Relaxed structures from a DFT study of a free-standing (110) film of 5 cation layers cut from zinc blende (F-43m) GaN; indexed on a 4.5 × 4.5 × 4.5 Å cell, bare

They can include metastable forms, forms that only their symmetry keeps from distorting, and reference structures, such as a clean host or a free molecule. Many lattices were held, and may come from another functional. Learned potentials proposed many of the starting structures, and made any amorphous part.

A film (5 Ga and 5 N atoms), relaxed in r2SCAN+rVV10:
10
Lattice="3.1827 0 0 0 4.501 0 0 0 20.4" pbc="T T F"
N 1.586 3.421 6.989
Ga 3.178 4.326 7.216
N 3.178 1.179 8.597
Ga 1.587 2.285 8.567
Ga 3.178 0.033 10.2
N 1.587 3.404 10.2
N 3.178 1.179 11.803
Ga 1.587 2.285 11.833
Ga 3.177 4.326 13.183
N 1.586 3.421 13.411
